Relaxed structures from a DFT study of F on Se's site at the coherent twin boundary on (111) in ZnSe (F-43m)

They can include metastable forms and reference structures, such as a clean host or a free molecule. Learned potentials proposed many of the starting structures, and made any amorphous part.

A guest at one site (FSe119Zn120, charge +1), relaxed in r2SCAN:
240
Lattice="12.0207 -6.9402 0 0 13.8803 0 0 0 32.7394" pbc="T T T"
Se 6.006 -3.467 2.44
Se 10.005 -3.471 2.44
Se 4.003 -0.031 2.438
Se 8.03 -0.009 2.417
Se 12.015 0.011 2.44
Se 1.956 3.498 2.436
Se 6.036 3.489 2.438
Se 10.013 3.473 2.44
Se 7.995 6.935 2.449
Se 12.003 6.936 2.437
Se 4.002 6.958 2.437
Se 1.998 10.43 2.449
Zn 3.991 2.323 2.757
Zn 6.049 -1.156 3.229
Zn 8.033 2.28 3.229
Zn 11.984 -4.649 3.261
Zn 10.029 -1.163 3.262
Zn 2.005 5.827 3.261
Zn 5.986 5.813 3.284
Zn 9.998 5.784 3.263
Zn 8.006 9.25 3.262
Zn 0 9.263 3.262
Zn 3.997 9.27 3.263
Zn 1.966 12.731 3.284
Se 12.019 -4.599 5.706
Se 5.999 -1.188 5.694
Se 9.988 -1.14 5.714
Se 2.052 -1.029 5.73
Se 8.035 2.339 5.695
Se 5.924 5.678 5.73
Se 1.979 5.772 5.706
Se 10.013 5.782 5.716
Se 7.993 9.207 5.716
Se 0.03 9.295 5.716
Se 4.006 9.259 5.716
F 3.535 2.586 6.092
Zn 10.026 -5.788 6.547
Zn 8.017 -2.367 6.543
Zn 11.983 -2.291 6.54
Zn 10.065 1.181 6.543
Zn 5.975 8.032 6.543
Zn 2.012 8.092 6.547
Zn 0.039 11.63 6.543
Zn 2.041 1.319 6.57
Zn 3.885 4.513 6.57
Zn 7.999 4.657 6.568
Zn 3.974 11.565 6.568
Zn 6.43 0.915 6.726
Se 10.026 -5.783 8.997
Se 8.016 -2.321 8.994
Se 12.017 -2.311 8.992
Se 2.016 1.167 9.002
Se 10.025 1.159 8.994
Se 4.004 4.611 9.002
Se 8.021 4.627 9.009
Se 2.007 8.089 8.997
Se 6.01 8.084 8.994
Se 0.012 11.574 8.994
Se 4.01 11.561 9.009
Se 6.015 1.155 9.051
Zn 2.009 -1.157 9.831
Zn 10.018 -1.157 9.828
Zn 0 2.322 9.83
Zn 1.997 5.779 9.83
Zn 6.013 5.779 9.831
Zn 10.031 5.788 9.83
Zn 4.01 9.24 9.83
Zn 8.016 9.242 9.824
Zn 0.012 9.258 9.824
Zn 6.016 -1.188 9.854
Zn 3.976 2.332 9.858
Zn 8.044 2.324 9.854
Se 2.007 -1.155 12.272
Se 6.017 -1.164 12.287
Se 10.021 -1.158 12.269
Se 0.006 2.313 12.271
Se 4.019 2.307 12.288
Se 8.024 2.312 12.287
Se 2.007 5.779 12.271
Se 6.011 5.78 12.272
Se 10.023 5.782 12.272
Se 4.011 9.25 12.272
Se 8.018 9.249 12.267
Se 0.006 9.253 12.267
Zn 10.02 -3.473 13.094
Zn 0.003 0 13.099
Zn 4.009 -0.01 13.107
Zn 8.023 -0.005 13.105
Zn 2.007 3.468 13.101
Zn 6.02 3.473 13.107
Zn 10.031 3.472 13.103
Zn 0.004 6.939 13.094
Zn 4.008 6.938 13.099
Zn 8.017 6.937 13.095
Zn 2.008 10.41 13.095
Zn 6.016 10.398 13.103
Se 10.02 -3.472 15.54
Se 0.003 -0.001 15.544
Se 4.01 -0.003 15.549
Se 8.018 -0.002 15.548
Se 2.007 3.468 15.545
Se 6.015 3.469 15.549
Se 10.023 3.469 15.547
Se 0.003 6.939 15.54
Se 4.009 6.938 15.544
Se 8.016 6.938 15.541
Se 2.007 10.409 15.541
Se 6.014 10.406 15.547
Zn 10.019 -5.785 16.364
Zn 8.017 -2.317 16.366
Zn 2.005 1.155 16.367
Zn 6.014 1.155 16.368
Zn 10.022 1.155 16.366
Zn 0.002 4.626 16.363
Zn 4.009 4.626 16.367
Zn 8.019 4.627 16.367
Zn 2.005 8.096 16.364
Zn 6.013 8.093 16.366
Zn 0.005 11.567 16.366
Zn 4.01 11.563 16.367
Se 10.018 -5.784 18.813
Se 4.008 -2.315 18.815
Se 8.015 -2.315 18.815
Se 2.005 1.156 18.815
Se 6.012 1.156 18.816
Se 10.019 1.156 18.815
Se 0.001 4.626 18.812
Se 4.008 4.626 18.815
Se 8.016 4.627 18.815
Se 2.004 8.096 18.813
Se 6.012 8.095 18.815
Se 0.002 11.567 18.815
Zn 8.015 -4.628 19.631
Zn 2.005 -1.157 19.632
Zn 6.012 -1.158 19.632
Zn 10.019 -1.157 19.631
Zn 0.001 2.313 19.63
Zn 4.008 2.313 19.632
Zn 8.016 2.313 19.632
Zn 2.004 5.783 19.63
Zn 6.012 5.782 19.632
Zn 10.019 5.784 19.631
Zn 0.002 9.253 19.631
Zn 4.008 9.252 19.631
Se 8.013 -4.627 22.084
Se 2.003 -1.156 22.084
Se 6.01 -1.157 22.084
Se 10.017 -1.156 22.084
Se 0 2.314 22.083
Se 4.006 2.314 22.085
Se 8.014 2.314 22.084
Se 2.003 5.784 22.083
Se 6.01 5.783 22.084
Se 10.017 5.784 22.084
Se 0 9.254 22.084
Se 4.006 9.253 22.084
Zn 6.01 -3.47 22.902
Zn 10.017 -3.47 22.902
Zn 0 0.001 22.902
Zn 4.006 0.001 22.902
Zn 8.013 0 22.901
Zn 2.002 3.471 22.903
Zn 6.01 3.47 22.902
Zn 10.017 3.471 22.902
Zn 0 6.941 22.902
Zn 4.006 6.94 22.902
Zn 8.013 6.94 22.902
Zn 2.003 10.411 22.902
Se 12.019 -6.938 25.365
Se 6.008 -3.469 25.365
Se 10.015 -3.469 25.364
Se 4.004 0.002 25.365
Se 8.011 0.002 25.363
Se 12.019 0.002 25.364
Se 2 3.472 25.366
Se 6.008 3.471 25.365
Se 10.015 3.472 25.365
Se 4.004 6.941 25.365
Se 8.011 6.941 25.365
Se 2.002 10.412 25.365
Zn 8.012 -4.626 26.174
Zn 12.018 -4.626 26.177
Zn 2.001 -1.155 26.176
Zn 6.008 -1.155 26.174
Zn 10.015 -1.155 26.173
Zn 4.004 2.315 26.175
Zn 8.012 2.315 26.174
Zn 12.019 2.315 26.174
Zn 2.001 5.786 26.177
Zn 6.008 5.785 26.176
Zn 10.015 5.785 26.175
Zn 4.005 9.255 26.175
Se 12.015 -4.625 28.638
Se 1.999 -1.154 28.637
Se 6.006 -1.154 28.635
Se 10.012 -1.153 28.632
Se 4.002 2.317 28.636
Se 8.01 2.316 28.635
Se 12.019 2.317 28.634
Se 1.999 5.788 28.638
Se 6.006 5.786 28.637
Se 10.015 5.787 28.635
Se 4.003 9.254 28.635
Se 8.01 9.254 28.634
Zn 8.01 -2.313 29.437
Zn 12.014 -2.309 29.436
Zn 1.999 1.159 29.441
Zn 6.006 1.16 29.436
Zn 10.015 1.16 29.437
Zn 4.002 4.63 29.441
Zn 8.012 4.63 29.436
Zn 12.017 4.628 29.442
Zn 1.999 8.102 29.445
Zn 6.007 8.1 29.442
Zn 10.011 8.099 29.445
Zn 4.003 11.568 29.435
Se 8.008 -2.314 31.9
Se 12.003 -2.303 31.902
Se 1.997 1.161 31.91
Se 6.004 1.161 31.905
Se 10.015 1.163 31.9
Se 4 4.631 31.91
Se 8.018 4.635 31.902
Se 12.016 4.63 31.906
Se 1.998 8.105 31.91
Se 6.006 8.1 31.906
Se 10.008 8.098 31.91
Se 4.002 11.56 31.902
Zn 6.009 -3.469 32.715
Zn 10.007 -3.471 32.716
Zn 4.001 -0.014 32.684
Zn 8.015 0 32.69
Zn 12.016 0.01 32.716
Zn 1.979 3.485 32.686
Zn 6.02 3.483 32.684
Zn 10.016 3.471 32.715
Zn 4.002 6.95 32.711
Zn 8.003 6.944 32.723
Zn 12.01 6.94 32.711
Zn 1.995 10.418 32.723

A guest at one site (FSe119Zn120, charge +1), relaxed in r2SCAN:
240
Lattice="12.0207 -6.9402 0 0 13.8803 0 0 0 32.7394" pbc="T T T"
Se 10.014 -3.468 2.435
Se 0.001 0 2.432
Se 4.007 -0.001 2.436
Se 8.014 0 2.432
Se 12.017 0.002 2.435
Se 2.003 3.47 2.436
Se 6.012 3.47 2.436
Se 10.022 3.473 2.435
Se 4.007 6.94 2.432
Se 8.019 6.942 2.435
Se 2.004 10.405 2.435
Se 6.01 10.405 2.435
Zn 8.014 -4.627 3.248
Zn 12.016 -4.626 3.232
Zn 6.013 -1.162 3.232
Zn 10.016 -1.156 3.245
Zn 4.007 2.313 3.232
Zn 8.02 2.314 3.232
Zn 2.001 5.787 3.232
Zn 6.014 5.787 3.232
Zn 10.02 5.785 3.245
Zn 0.001 9.253 3.248
Zn 4.007 9.251 3.245
Zn 2.002 12.719 3.232
Se 8.014 -4.627 5.713
Se 12.01 -4.622 5.697
Se 6.012 -1.169 5.697
Se 10.012 -1.154 5.71
Se 4.007 2.313 5.714
Se 8.026 2.318 5.697
Se 1.994 5.79 5.697
Se 6.021 5.791 5.697
Se 10.024 5.787 5.71
Se 4.007 9.247 5.71
Se 0.001 9.253 5.713
Se 2.003 12.711 5.697
Zn 10.015 -5.783 6.53
Zn 8.015 -2.316 6.53
Zn 12.016 -2.311 6.512
Zn 1.978 1.141 6.475
Zn 6.037 1.141 6.474
Zn 10.021 1.157 6.53
Zn 8.02 4.63 6.511
Zn 4.007 4.657 6.475
Zn 2.002 8.098 6.53
Zn 6.013 8.099 6.53
Zn 0 11.564 6.53
Zn 4.007 11.56 6.512
Se 10.023 -5.776 9.001
Se 8.005 -2.313 9.001
Se 12.007 -2.305 8.982
Se 1.962 1.132 8.969
Se 6.053 1.132 8.969
Se 10.013 1.164 9.001
Se 8.029 4.635 8.981
Se 4.007 4.675 8.969
Se 2 8.088 9.001
Se 6.015 8.089 9.001
Se 0.01 11.567 9.001
Se 4.007 11.55 8.982
Zn 4.007 2.313 9.19
Zn 8.014 -4.627 9.824
Zn 12.005 -4.596 9.819
Zn 5.992 -1.186 9.818
Zn 10.004 -1.149 9.815
Zn 8.03 2.344 9.816
Zn 1.97 5.781 9.819
Zn 6.045 5.782 9.816
Zn 10.032 5.791 9.815
Zn 4.007 9.238 9.815
Zn 0.001 9.253 9.824
Zn 2.023 12.694 9.818
Se 8.015 -4.626 12.277
Se 10.03 -1.164 12.266
Se 2.044 -1.073 12.269
Se 5.968 -1.072 12.269
Se 0.095 2.307 12.269
Se 7.923 2.306 12.267
Se 2.057 5.703 12.269
Se 5.959 5.709 12.267
Se 10.005 5.776 12.266
Se 0.001 9.252 12.277
Se 4.007 9.268 12.266
F 3.997 2.31 12.803
Zn 10.058 -3.485 13.087
Zn 6.004 -3.428 13.087
Zn 8.028 -0.01 13.094
Zn 9.98 3.455 13.087
Zn 0.034 6.912 13.087
Zn 7.983 6.915 13.087
Zn 12.006 6.932 13.094
Zn 4.005 6.956 13.094
Zn 2.011 10.451 13.087
Zn 4.005 0.125 13.152
Zn 2.117 3.402 13.15
Zn 5.918 3.417 13.155
Se 6.013 -3.458 15.531
Se 10.027 -3.479 15.531
Se 8.019 -0.003 15.539
Se 10.008 3.461 15.531
Se 0.012 6.936 15.531
Se 4.007 6.946 15.539
Se 8.002 6.936 15.531
Se 12.016 6.937 15.539
Se 2.001 10.422 15.531
Se 4.006 0.034 15.564
Se 2.033 3.452 15.563
Se 5.98 3.452 15.565
Zn 4.007 -2.311 16.354
Zn 8.024 -2.317 16.363
Zn 1.984 1.146 16.403
Zn 6.03 1.143 16.402
Zn 10.026 1.149 16.363
Zn 0.003 4.625 16.354
Zn 4.005 4.649 16.402
Zn 8.012 4.625 16.354
Zn 12.011 4.623 16.363
Zn 2.006 8.107 16.363
Zn 6.008 8.107 16.363
Zn 10.01 8.09 16.363
Se 4.007 -2.308 18.8
Se 8.018 -2.316 18.807
Se 1.999 1.154 18.833
Se 6.015 1.154 18.832
Se 10.021 1.154 18.806
Se 0.005 4.623 18.8
Se 4.007 4.631 18.832
Se 8.009 4.623 18.8
Se 12.017 4.624 18.807
Se 2.004 8.101 18.807
Se 6.01 8.101 18.806
Se 10.014 8.094 18.807
Zn 8.014 -4.627 19.635
Zn 12.011 -4.625 19.639
Zn 6.014 -1.166 19.639
Zn 10.022 -1.16 19.63
Zn 4.007 2.313 19.645
Zn 8.023 2.314 19.639
Zn 1.997 5.79 19.639
Zn 6.017 5.79 19.639
Zn 10.013 5.781 19.63
Zn 0 9.253 19.635
Zn 4.007 9.258 19.63
Zn 2 12.714 19.639
Se 8.014 -4.627 22.08
Se 12.018 -4.626 22.083
Se 6.011 -1.16 22.083
Se 10.019 -1.158 22.077
Se 4.007 2.313 22.088
Se 8.017 2.314 22.083
Se 2.001 5.785 22.083
Se 6.013 5.785 22.083
Se 10.016 5.782 22.077
Se 0 9.253 22.08
Se 4.007 9.255 22.077
Se 2.003 12.72 22.083
Zn 10.015 -3.469 22.909
Zn 4.007 -0.003 22.909
Zn 8.015 -0.001 22.905
Zn 12.019 0.001 22.909
Zn 2.002 3.471 22.909
Zn 6.012 3.471 22.908
Zn 10.019 3.471 22.909
Zn 4.007 6.942 22.905
Zn 8.016 6.941 22.909
Zn 12.019 6.939 22.906
Zn 2.004 10.407 22.909
Zn 6.01 10.407 22.909
Se 10.017 -3.47 25.363
Se 0 -0.001 25.361
Se 4.007 -0.001 25.363
Se 8.014 -0.001 25.361
Se 2.003 3.47 25.363
Se 6.011 3.47 25.363
Se 10.018 3.47 25.363
Se -0.001 6.94 25.363
Se 4.007 6.94 25.361
Se 8.015 6.94 25.363
Se 2.004 10.409 25.363
Se 6.01 10.409 25.363
Zn 8.014 -4.627 26.182
Zn 2.003 -1.157 26.181
Zn 6.011 -1.157 26.181
Zn 10.017 -1.157 26.182
Zn 0 2.313 26.181
Zn 4.007 2.313 26.18
Zn 8.014 2.313 26.181
Zn 2.004 5.784 26.181
Zn 6.011 5.784 26.181
Zn 10.018 5.783 26.182
Zn 0 9.253 26.182
Zn 4.007 9.252 26.182
Se 8.014 -4.627 28.634
Se 2.004 -1.157 28.633
Se 6.01 -1.157 28.633
Se 10.017 -1.157 28.634
Se 0 2.313 28.633
Se 4.007 2.313 28.633
Se 8.014 2.313 28.633
Se 2.004 5.783 28.633
Se 6.011 5.783 28.633
Se 10.018 5.783 28.634
Se 0 9.253 28.634
Se 4.007 9.253 28.634
Zn 10.018 -5.783 29.446
Zn 4.007 -2.314 29.447
Zn 8.014 -2.314 29.446
Zn 2.004 1.156 29.446
Zn 6.01 1.156 29.446
Zn 10.017 1.157 29.446
Zn 0 4.626 29.447
Zn 4.007 4.626 29.446
Zn 8.014 4.626 29.447
Zn 2.003 8.096 29.446
Zn 6.011 8.096 29.446
Zn 0.001 11.566 29.446
Se 10.018 -5.783 31.903
Se 4.007 -2.314 31.905
Se 8.013 -2.314 31.903
Se 2.004 1.156 31.903
Se 6.011 1.156 31.903
Se 10.017 1.157 31.903
Se 0 4.627 31.905
Se 4.007 4.626 31.903
Se 8.014 4.627 31.905
Se 2.003 8.095 31.903
Se 6.011 8.095 31.903
Se 0.002 11.566 31.903
Zn 10.016 -3.469 32.713
Zn 0 -0.001 32.711
Zn 4.007 0 32.712
Zn 8.014 -0.001 32.711
Zn 12.019 0 32.713
Zn 2.004 3.47 32.712
Zn 6.01 3.47 32.712
Zn 10.019 3.471 32.713
Zn 4.007 6.94 32.711
Zn 8.016 6.941 32.713
Zn 2.004 10.408 32.713
Zn 6.011 10.408 32.713

A guest at one site (FSe119Zn120, charge +1), relaxed in r2SCAN:
240
Lattice="12.0207 -6.9402 0 0 13.8803 0 0 0 32.7394" pbc="T T T"
Se 6.022 -3.474 2.446
Se 0.009 -0.006 2.45
Se 8.025 -0.006 2.444
Se 10.026 3.462 2.446
Se 10.033 -3.481 2.452
Se 4.017 -0.004 2.452
Se 2.014 3.464 2.454
Se 6.019 3.464 2.452
Se 0.018 6.932 2.452
Se 4.017 6.935 2.45
Se 8.016 6.929 2.451
Se 2.014 10.413 2.451
Zn 10.03 -1.164 3.247
Zn 2.013 -1.154 3.268
Zn 6.023 -1.161 3.256
Zn 0.016 2.302 3.269
Zn 4.017 2.308 3.258
Zn 8.024 2.305 3.256
Zn 2.021 5.775 3.269
Zn 6.013 5.774 3.268
Zn 10.025 5.776 3.253
Zn 0.013 9.249 3.251
Zn 8.024 9.245 3.251
Zn 4.017 9.251 3.253
Se 6.026 -1.164 5.721
Se 10.033 -1.166 5.709
Se 2.019 -1.147 5.738
Se 0.029 2.296 5.739
Se 4.026 2.302 5.73
Se 8.028 2.303 5.722
Se 2.033 5.766 5.739
Se 6.01 5.765 5.738
Se 10.03 5.774 5.715
Se 0.019 9.248 5.714
Se 4.021 9.247 5.715
Se 8.028 9.239 5.714
Zn 4.02 -2.322 6.527
Zn 8.032 -2.327 6.518
Zn 6.025 1.148 6.533
Zn 10.038 1.148 6.518
Zn 0.013 4.619 6.517
Zn 8.028 4.62 6.527
Zn 2.02 8.089 6.527
Zn 6.023 8.086 6.527
Zn 10.032 8.087 6.527
Zn 0.016 11.562 6.527
Zn 2.04 1.16 6.58
Zn 4.022 4.593 6.58
Se 10.04 -5.793 8.998
Se 8.039 -2.337 8.988
Se 6.056 1.13 9.019
Se 10.05 1.146 8.988
Se 0.002 4.626 8.989
Se 8.029 4.622 8.996
Se 2.024 8.082 8.998
Se 6.022 8.082 8.997
Se 0.019 11.564 8.997
Se 4.019 11.556 8.997
Se 2.065 1.175 9.086
Se 4.022 4.563 9.086
Zn 6.039 -1.197 9.79
Zn 10.021 -1.159 9.813
Zn 0.013 2.324 9.785
Zn 8.062 2.309 9.789
Zn 2.001 5.767 9.785
Zn 6.028 5.779 9.808
Zn 10.034 5.774 9.808
Zn 0.024 9.25 9.808
Zn 4.023 9.244 9.808
Zn 8.029 9.235 9.808
Zn 2.016 12.711 9.809
Zn 4.108 2.255 9.902
F 4.449 2.057 12.098
Se 6.037 -1.143 12.243
Se 8.015 2.283 12.243
Se 11.971 -4.645 12.256
Se 10.031 -1.164 12.27
Se 2.048 -1.067 12.263
Se 5.954 5.701 12.263
Se 1.994 5.836 12.256
Se 10.006 5.791 12.265
Se 7.971 9.226 12.265
Se 0.002 9.305 12.265
Se 3.995 9.26 12.265
Zn 4.091 0.083 13.004
Zn 5.984 3.358 13.007
Zn 9.947 -3.48 13.096
Zn 8.039 -0.015 13.098
Zn 11.994 0.066 13.096
Zn 9.997 3.485 13.092
Zn 7.973 6.899 13.088
Zn 12.013 6.919 13.114
Zn 4.021 6.958 13.114
Zn 5.987 10.42 13.092
Zn 2.019 10.466 13.088
Zn 1.523 3.748 13.278
Se 9.992 -3.465 15.543
Se 5.989 -3.443 15.535
Se 7.999 0.009 15.541
Se 12.003 0.019 15.543
Se 3.992 0.075 15.453
Se 5.938 3.445 15.455
Se 9.983 3.475 15.535
Se 7.975 6.942 15.532
Se 11.986 6.943 15.547
Se 3.987 6.969 15.547
Se 1.982 10.443 15.532
Se 1.978 3.485 15.586
Zn 3.987 -2.261 16.321
Zn 7.959 4.618 16.322
Zn 7.993 -2.3 16.375
Zn 11.966 -2.282 16.402
Zn 1.969 1.136 16.361
Zn 5.997 1.164 16.367
Zn 9.994 1.168 16.375
Zn 11.986 4.627 16.372
Zn 4.007 4.667 16.361
Zn 1.98 8.13 16.369
Zn 5.993 8.126 16.372
Zn 9.977 8.1 16.369
Se 3.987 -2.281 18.775
Se 7.995 -2.303 18.816
Se 11.998 -2.301 18.83
Se 1.987 1.167 18.799
Se 5.991 1.168 18.802
Se 9.999 1.167 18.816
Se 3.99 4.636 18.799
Se 7.976 4.628 18.775
Se 11.996 4.634 18.812
Se 1.987 8.116 18.81
Se 5.992 8.114 18.812
Se 9.992 8.102 18.81
Zn 7.996 -4.615 19.644
Zn 11.998 -4.625 19.634
Zn 5.989 -1.146 19.634
Zn 3.99 2.323 19.633
Zn 7.994 2.326 19.634
Zn 12.002 2.323 19.644
Zn 1.99 5.802 19.634
Zn 5.992 5.797 19.632
Zn 9.981 5.782 19.622
Zn 3.99 9.285 19.622
Zn 1.982 12.732 19.632
Zn 9.991 -1.142 19.65
Se 8 -4.619 22.086
Se 12.007 -4.622 22.079
Se 1.989 -1.149 22.076
Se 5.994 -1.147 22.078
Se 10.003 -1.148 22.091
Se 3.992 2.322 22.077
Se 7.997 2.322 22.078
Se 12.007 2.321 22.086
Se 1.992 5.792 22.079
Se 5.996 5.792 22.076
Se 9.997 5.787 22.071
Se 3.994 9.27 22.071
Zn 5.996 -3.46 22.912
Zn 10.005 -3.465 22.914
Zn 3.991 0.008 22.91
Zn 7.997 0.009 22.913
Zn 12.01 0.008 22.914
Zn 1.99 3.478 22.91
Zn 5.995 3.479 22.91
Zn 10.001 3.477 22.911
Zn 8 6.946 22.911
Zn 12.002 6.943 22.905
Zn 3.995 6.955 22.905
Zn 1.991 10.419 22.911
Se 6.002 -3.465 25.366
Se 10.01 -3.467 25.368
Se 3.998 0.005 25.364
Se 8.005 0.005 25.367
Se 12.014 0.004 25.368
Se 1.995 3.475 25.364
Se 6.001 3.475 25.364
Se 10.009 3.474 25.366
Se 3.999 6.947 25.36
Se 8.006 6.944 25.365
Se 12.011 6.943 25.361
Se 1.996 10.415 25.365
Zn 8.006 -4.623 26.188
Zn 12.014 -4.625 26.188
Zn 1.995 -1.152 26.187
Zn 6.002 -1.152 26.189
Zn 10.01 -1.153 26.188
Zn 3.999 2.318 26.188
Zn 8.005 2.318 26.189
Zn 12.014 2.318 26.188
Zn 1.998 5.788 26.188
Zn 6.001 5.788 26.187
Zn 10.009 5.787 26.188
Zn 4 9.258 26.188
Se 8.012 -4.627 28.64
Se 12.019 -4.627 28.64
Se 2.001 -1.155 28.639
Se 6.009 -1.156 28.641
Se 10.016 -1.156 28.641
Se 4.005 2.314 28.64
Se 8.012 2.314 28.641
Se 12.019 2.315 28.64
Se 2.002 5.785 28.64
Se 6.007 5.784 28.639
Se 10.015 5.784 28.64
Se 4.005 9.255 28.64
Zn 10.015 -5.783 29.458
Zn 4.005 -2.312 29.456
Zn 8.013 -2.314 29.457
Zn 2.002 1.157 29.458
Zn 6.009 1.158 29.457
Zn 10.017 1.157 29.457
Zn 0 4.627 29.457
Zn 4.005 4.627 29.458
Zn 8.012 4.627 29.456
Zn 12.019 4.628 29.457
Zn 2.002 8.098 29.458
Zn 6.009 8.097 29.457
Se 4.011 -2.314 31.914
Se 8.021 -2.317 31.914
Se 2.007 1.155 31.916
Se 6.014 1.155 31.915
Se 10.024 1.153 31.914
Se 0.005 4.624 31.915
Se 4.01 4.624 31.916
Se 8.017 4.623 31.914
Se 2.009 8.097 31.916
Se 6.014 8.094 31.914
Se 10.019 8.092 31.916
Se 0.004 11.565 31.914
Zn 6.016 -3.472 32.725
Zn 10.025 -3.476 32.729
Zn 0.005 -0.002 32.728
Zn 4.011 -0.002 32.728
Zn 8.019 -0.003 32.723
Zn 2.008 3.467 32.73
Zn 6.014 3.467 32.728
Zn 10.021 3.466 32.725
Zn 0.008 6.936 32.729
Zn 4.011 6.937 32.728
Zn 8.015 6.935 32.729
Zn 2.008 10.411 32.729
